Relaxed structures: P63/mmc CaIn2P2(0001) on Fd-3m Si(111)

7 cells of CaIn2P2(0001) on 7 of Si(111), with [5-1-40] along [2-31]; the film is strained by −4.8% and −4.8% in the plane and +3.3% along its normal. The learned potential PET-MAD placed the film on the substrate, for up to three pairs of terminations. DFT then relaxed up to 6 Å on each side of the interface, with the rest of the substrate held and the rest of the film rigid, and the same atoms of each slab alone.

The interface (21 Ca, 7 H, 42 In, 42 P and 112 Si atoms), relaxed in r2SCAN+rVV10:
224
Lattice="-1.9202 9.9774 0 -7.6806 -6.6516 0 0 0 64" pbc="T T F"
H -5.749 -3.32 6.523
H -7.669 0.006 6.523
H -3.829 0.006 6.523
H -9.589 3.332 6.523
H -5.749 3.332 6.523
H -1.909 3.332 6.523
H -3.829 6.657 6.523
Si -5.752 -3.322 8.017
Si -7.672 0.004 8.017
Si -3.832 0.004 8.017
Si -9.592 3.33 8.017
Si -5.752 3.33 8.017
Si -1.911 3.33 8.017
Si -3.832 6.655 8.017
Si -7.673 -2.215 8.773
Si -3.833 -2.215 8.773
Si -5.753 1.111 8.773
Si -1.913 1.111 8.773
Si -7.673 4.437 8.773
Si -3.833 4.437 8.773
Si -1.912 7.763 8.773
Si -7.671 -2.214 11.122
Si -3.831 -2.214 11.122
Si -5.751 1.112 11.122
Si -1.911 1.112 11.122
Si -7.671 4.438 11.122
Si -3.831 4.438 11.122
Si -1.911 7.764 11.122
Si -7.671 -4.431 11.901
Si -5.751 -1.106 11.901
Si -1.911 -1.106 11.901
Si -7.671 2.22 11.901
Si -3.831 2.22 11.901
Si -5.751 5.546 11.901
Si -1.91 5.546 11.901
Si -7.681 -4.434 14.248
Si -5.76 -1.109 14.248
Si -1.92 -1.109 14.248
Si -7.681 2.217 14.248
Si -3.84 2.217 14.248
Si -5.76 5.543 14.248
Si -1.92 5.543 14.248
Si -5.76 -3.326 15.032
Si -7.681 0 15.032
Si -3.84 0 15.032
Si 0 0 15.032
Si -5.76 3.326 15.032
Si -1.92 3.326 15.032
Si -3.84 6.652 15.032
Si -5.76 -3.326 17.384
Si -7.681 0 17.384
Si -3.84 0 17.384
Si 0 0 17.384
Si -5.76 3.326 17.384
Si -1.92 3.326 17.384
Si -3.84 6.652 17.384
Si -7.681 -2.217 18.168
Si -3.84 -2.217 18.168
Si -5.76 1.109 18.168
Si -1.92 1.109 18.168
Si -7.681 4.434 18.168
Si -3.84 4.434 18.168
Si -1.92 7.76 18.168
Si -7.681 -2.217 20.519
Si -3.84 -2.217 20.519
Si -5.76 1.109 20.519
Si -1.92 1.109 20.519
Si -7.681 4.434 20.519
Si -3.84 4.434 20.519
Si -1.92 7.76 20.519
Si -7.681 -4.434 21.303
Si -5.76 -1.109 21.303
Si -1.92 -1.109 21.303
Si -7.681 2.217 21.303
Si -3.84 2.217 21.303
Si -5.76 5.543 21.303
Si -1.92 5.543 21.303
Si -7.681 -4.434 23.655
Si -5.76 -1.109 23.655
Si -1.92 -1.109 23.655
Si -7.681 2.217 23.655
Si -3.84 2.217 23.655
Si -5.76 5.543 23.655
Si -1.92 5.543 23.655
Si -5.76 -3.326 24.439
Si -7.681 0 24.439
Si -3.84 0 24.439
Si 0 0 24.439
Si -5.76 3.326 24.439
Si -1.92 3.326 24.439
Si -3.84 6.652 24.439
Si -5.766 -3.326 26.848
Si -7.673 0.009 26.777
Si -3.819 -0.021 26.792
Si -0.02 0.004 26.777
Si -5.796 3.311 26.793
Si -1.922 3.356 26.792
Si -3.842 6.634 26.777
Si -5.734 1.083 27.549
Si -1.919 1.144 27.549
Si -3.88 4.418 27.549
Si -1.924 7.758 27.525
Si -7.692 -2.171 27.625
Si -3.801 -2.239 27.625
Si -7.724 4.404 27.624
Si -5.704 1.046 29.889
Si -1.91 1.192 29.888
Si -3.934 4.405 29.888
Si -1.929 7.758 29.858
Si -3.765 -2.244 30.009
Si -7.711 -2.136 30.009
Si -7.751 4.371 30.009
Si -1.803 -0.983 30.714
Si -7.64 2.04 30.714
Si -3.848 2.214 30.688
Si -2.104 5.584 30.714
Si -7.713 -4.341 30.779
Si -5.673 -1.139 30.779
Si -5.839 5.471 30.779
In -7.909 -3.291 33.232
In -4.667 -1.5 33.232
In -0.984 -0.265 33.154
In -7.429 0.966 33.153
In -6.657 4.775 33.231
In -3.14 5.933 33.153
In -3.851 2.212 33.268
P -8.597 -1.01 34.357
P -8.289 3.038 34.356
P -4.269 7.932 34.358
P -5.294 0.564 34.542
P -1.703 1.786 34.542
P -4.557 4.285 34.542
P -5.771 -3.332 34.601
Ca -1.931 7.754 36.179
Ca -3.057 0.107 36.315
Ca -6.071 2.575 36.315
Ca -2.428 3.95 36.315
Ca -7.173 -5.066 36.373
Ca -6.573 -1.252 36.373
Ca -5.49 6.299 36.374
P -7.966 -3.016 38.148
P -4.401 -1.59 38.148
P -0.835 -0.165 38.148
P -7.418 0.785 38.148
P -3.852 2.211 38.148
P -6.869 4.586 38.148
P -3.303 6.011 38.148
In -5.772 -3.333 39.407
In -2.206 -1.907 39.407
In -5.223 0.468 39.407
In -1.657 1.894 39.407
In -8.241 2.844 39.407
In -4.675 4.269 39.407
In -1.109 5.695 39.407
In -5.772 -3.337 42.184
In -5.223 0.464 42.184
In -1.657 1.889 42.184
In -8.24 2.839 42.184
In -4.674 4.265 42.184
In -1.109 5.69 42.184
In -4.126 8.066 42.184
P -7.966 -3.02 43.447
P -4.4 -1.595 43.447
P -0.834 -0.17 43.447
P -7.417 0.781 43.447
P -3.851 2.206 43.447
P -6.869 4.582 43.447
P -3.303 6.007 43.447
Ca -7.143 -5.078 45.296
Ca -6.595 -1.277 45.296
Ca -3.029 0.148 45.296
Ca -6.046 2.524 45.296
Ca -2.48 3.949 45.296
Ca -5.497 6.325 45.296
Ca -1.931 7.75 45.296
P -5.772 -3.337 47.144
P -2.206 -1.912 47.144
P -5.224 0.464 47.144
P -1.658 1.889 47.144
P -8.241 2.839 47.144
P -4.675 4.265 47.144
P -1.109 5.69 47.144
In -7.966 -3.021 48.405
In -4.401 -1.595 48.405
In -0.835 -0.17 48.405
In -7.418 0.78 48.405
In -3.852 2.205 48.405
In -6.869 4.581 48.405
In -3.303 6.006 48.405
In -7.967 -3.016 51.181
In -4.401 -1.591 51.181
In -0.835 -0.165 51.181
In -7.418 0.785 51.181
In -3.852 2.21 51.181
In -6.87 4.586 51.181
In -3.304 6.011 51.181
P -5.772 -3.332 52.443
P -2.206 -1.907 52.443
P -5.224 0.469 52.443
P -1.658 1.894 52.443
P -8.241 2.844 52.443
P -4.675 4.269 52.443
P -1.109 5.695 52.443
Ca -7.143 -5.073 54.338
Ca -6.594 -1.272 54.338
Ca -3.028 0.153 54.338
Ca -6.045 2.529 54.338
Ca -2.479 3.954 54.338
Ca -5.497 6.33 54.338
Ca -1.931 7.755 54.338
P -7.964 -3.015 56.111
P -4.398 -1.59 56.111
P -0.832 -0.164 56.111
P -7.416 0.786 56.111
P -3.85 2.211 56.111
P -6.867 4.587 56.111
P -3.301 6.012 56.111
In -5.768 -3.332 57.44
In -2.203 -1.907 57.44
In -5.22 0.469 57.44
In -1.654 1.894 57.44
In -8.237 2.844 57.44
In -4.671 4.27 57.44
In -1.105 5.695 57.44

The strained slab of P63/mmc CaIn2P2(0001) alone (21 Ca, 42 In and 42 P atoms), relaxed in r2SCAN+rVV10:
105
Lattice="-1.9202 9.9774 0 -7.6806 -6.6516 0 0 0 38.4" pbc="T T F"
P -2.234 -1.908 6.255
In -7.961 -3.018 6.763
In -3.805 2.289 6.846
In -7.365 0.646 6.972
In -6.982 4.623 6.959
In -4.349 -1.574 7.547
In -0.888 -0.232 7.532
In -3.365 6.076 7.545
P -5.128 0.542 8.537
P -1.667 1.864 8.522
P -8.234 2.718 8.472
P -4.788 4.315 8.508
P -1.158 5.705 8.545
P -5.758 -3.307 8.555
Ca -7.141 -5.074 10.281
Ca -6.612 -1.256 10.295
Ca -6.052 2.531 10.295
Ca -2.498 3.931 10.28
Ca -3.063 0.269 10.462
Ca -5.585 6.244 10.463
Ca -1.821 7.722 10.464
P -7.968 -3.016 12.205
P -4.402 -1.591 12.205
P -0.836 -0.165 12.205
P -7.419 0.785 12.205
P -3.853 2.21 12.205
P -6.871 4.586 12.205
P -3.305 6.011 12.205
In -5.773 -3.333 13.463
In -2.207 -1.907 13.463
In -5.225 0.468 13.463
In -1.659 1.893 13.463
In -8.242 2.844 13.463
In -4.676 4.269 13.463
In -1.11 5.694 13.463
In -5.773 -3.337 16.241
In -2.207 -1.912 16.241
In -5.224 0.463 16.241
In -1.659 1.889 16.241
In -8.242 2.839 16.241
In -4.676 4.264 16.241
In -1.11 5.69 16.241
P -7.967 -3.02 17.503
P -4.401 -1.595 17.503
P -0.835 -0.17 17.503
P -7.419 0.781 17.503
P -3.853 2.206 17.503
P -6.87 4.582 17.503
P -3.304 6.007 17.503
Ca -7.145 -5.078 19.352
Ca -6.596 -1.277 19.352
Ca -3.03 0.148 19.352
Ca -6.047 2.524 19.352
Ca -2.481 3.949 19.352
Ca -5.499 6.324 19.352
Ca -1.933 7.75 19.352
P -5.774 -3.337 21.2
P -2.208 -1.912 21.2
P -5.225 0.464 21.2
P -1.659 1.889 21.2
P -8.243 2.839 21.2
P -4.677 4.264 21.2
P -1.111 5.69 21.2
In -7.968 -3.021 22.461
In -4.402 -1.596 22.461
In -0.836 -0.17 22.461
In -7.419 0.78 22.461
In -3.853 2.205 22.461
In -6.871 4.581 22.461
In -3.305 6.006 22.461
In -7.968 -3.016 25.237
In -4.402 -1.591 25.237
In -0.837 -0.166 25.237
In -7.42 0.785 25.237
In -3.854 2.21 25.237
In -6.871 4.586 25.237
In -3.305 6.011 25.237
P -5.774 -3.333 26.5
P -2.208 -1.907 26.5
P -5.225 0.468 26.5
P -1.659 1.894 26.5
P -8.243 2.844 26.5
P -4.677 4.269 26.5
P -1.111 5.694 26.5
Ca -7.144 -5.073 28.395
Ca -6.595 -1.272 28.395
Ca -3.029 0.153 28.395
Ca -6.047 2.529 28.395
Ca -2.481 3.954 28.395
Ca -5.498 6.33 28.395
Ca -1.932 7.755 28.395
P -7.966 -3.015 30.167
P -4.4 -1.59 30.167
P -0.834 -0.164 30.167
P -7.417 0.786 30.167
P -3.851 2.211 30.167
P -6.868 4.587 30.167
P -3.302 6.012 30.167
In -5.77 -3.332 31.496
In -2.204 -1.907 31.496
In -5.221 0.469 31.496
In -1.655 1.894 31.496
In -8.239 2.844 31.496
In -4.673 4.27 31.496
In -1.107 5.695 31.496
